Relaxed surfaces of CuZn (Pm-3m)

Miller indices refer to the conventional cell with roughly a = 2.9 Å. A slab's termination, or an adsorbate's site, needn't be the most stable one. Unless it was free, the lattice is the bulk crystal's, which may come from another functional.

A (110) slab (8 Cu and 8 Zn atoms), relaxed in r2SCAN+rVV10:
16
Lattice="2.906 0 0 0 4.1098 0 0 0 28.5242" pbc="T T F"
Zn 1.453 2.055 6.943
Cu 0 0 7.15
Cu 0 2.055 9.063
Zn 1.453 0 9.168
Zn 1.453 2.055 11.129
Cu 0 0 11.221
Cu 0 2.055 13.192
Zn 1.453 0 13.272
Cu 0 0 15.332
Zn 1.453 2.055 15.253
Cu 0 2.055 17.303
Zn 1.453 0 17.395
Zn 1.453 2.055 19.356
Cu 0 0 19.462
Cu 0 2.055 21.374
Zn 1.453 0 21.582

A (211) slab (13 Cu and 13 Zn atoms), relaxed in r2SCAN+rVV10 with the first 10 atoms held:
26
Lattice="4.1098 0 0 0 5.0334 0 0 0 28.3767" pbc="T T F"
Zn 0 0.839 11.816
Cu 0 3.356 11.816
Cu 2.055 1.678 13.002
Zn 2.055 4.195 13.002
Cu 0 0 14.188
Zn 0 2.517 14.188
Zn 2.055 0.839 15.375
Cu 2.055 3.356 15.375
Cu 0 1.678 16.561
Zn 0 4.195 16.561
Zn 0 2.749 7.247
Cu 0 0.197 7.358
Zn 2.055 1.361 7.998
Cu 2.055 3.906 8.077
Cu 0 1.607 9.52
Zn 0 4.143 9.536
Cu 2.055 0.171 10.508
Zn 2.055 2.668 10.527
Zn 2.055 2.365 17.849
Cu 2.055 4.863 17.869
Zn 0 0.891 18.841
Cu 0 3.426 18.856
Cu 2.055 1.127 20.3
Zn 2.055 3.673 20.379
Cu 0 4.837 21.019
Zn 0 2.284 21.129

A (111) slab (18 Cu and 18 Zn atoms), relaxed in r2SCAN+rVV10:
36
Lattice="4.1098 0 0 0 7.1183 0 0 0 29.2403" pbc="T T F"
Cu 0 6.932 7.434
Zn 2.055 5.618 7.749
Zn 0 2.237 7.984
Cu 2.055 0.889 8.558
Cu 0 4.699 8.807
Zn 2.055 3.374 9.256
Zn 0 7.093 9.811
Cu 2.055 5.756 10.316
Cu 0 2.46 10.461
Zn 2.055 1.103 11.153
Zn 0 4.805 11.348
Cu 2.055 3.518 11.925
Cu 0 0.058 12.233
Zn 0 2.436 12.923
Zn 2.055 5.893 12.902
Cu 2.055 1.189 13.744
Cu 0 4.763 13.855
Zn 0 0 14.62
Zn 2.055 3.559 14.62
Cu 0 2.355 15.385
Cu 2.055 5.93 15.496
Zn 2.055 1.225 16.338
Zn 0 4.683 16.317
Cu 0 7.061 17.008
Cu 2.055 3.6 17.315
Zn 0 2.313 17.893
Zn 2.055 6.015 18.087
Cu 0 4.658 18.78
Cu 2.055 1.362 18.924
Zn 0 0.026 19.429
Zn 2.055 3.745 19.984
Cu 0 2.419 20.433
Cu 2.055 6.23 20.682
Zn 0 4.881 21.256
Zn 2.055 1.5 21.492
Cu 0 0.186 21.807

A (210) slab (24 Cu and 24 Zn atoms), relaxed in r2SCAN+rVV10:
48
Lattice="2.906 0 0 0 12.9962 0 0 0 29.7355" pbc="T T F"
Zn 1.453 12.482 7.211
Cu 0 1.364 7.855
Cu 0 7.734 7.949
Zn 1.453 9.762 8.099
Zn 1.453 3.36 8.159
Cu 0 5.261 8.862
Cu 0 11.593 9.021
Zn 1.453 0.589 9.777
Zn 1.453 7.069 9.786
Cu 0 2.637 10.157
Cu 0 9.144 10.18
Zn 1.453 4.57 10.862
Zn 1.453 11.028 10.992
Cu 0 6.448 11.739
Cu 0 12.944 11.738
Zn 1.453 1.98 12.14
Zn 1.453 8.475 12.154
Cu 0 3.914 12.844
Cu 0 10.382 12.959
Zn 1.453 5.811 13.66
Zn 1.453 12.312 13.677
Cu 0 1.348 14.099
Cu 0 7.833 14.109
Zn 1.453 3.266 14.817
Zn 1.453 9.73 14.918
Cu 0 5.163 15.626
Cu 0 11.649 15.637
Zn 1.453 0.684 16.059
Zn 1.453 7.185 16.075
Cu 0 2.614 16.776
Cu 0 9.082 16.892
Zn 1.453 4.522 17.582
Zn 1.453 11.016 17.595
Cu 0 0.052 17.998
Cu 0 6.548 17.996
Zn 1.453 1.968 18.743
Zn 1.453 8.426 18.874
Cu 0 3.852 19.556
Cu 0 10.36 19.578
Zn 1.453 5.928 19.95
Zn 1.453 12.407 19.958
Cu 0 1.403 20.715
Cu 0 7.736 20.874
Zn 1.453 3.235 21.636
Zn 1.453 9.637 21.577
Cu 0 5.262 21.787
Cu 0 11.632 21.88
Zn 1.453 0.514 22.525
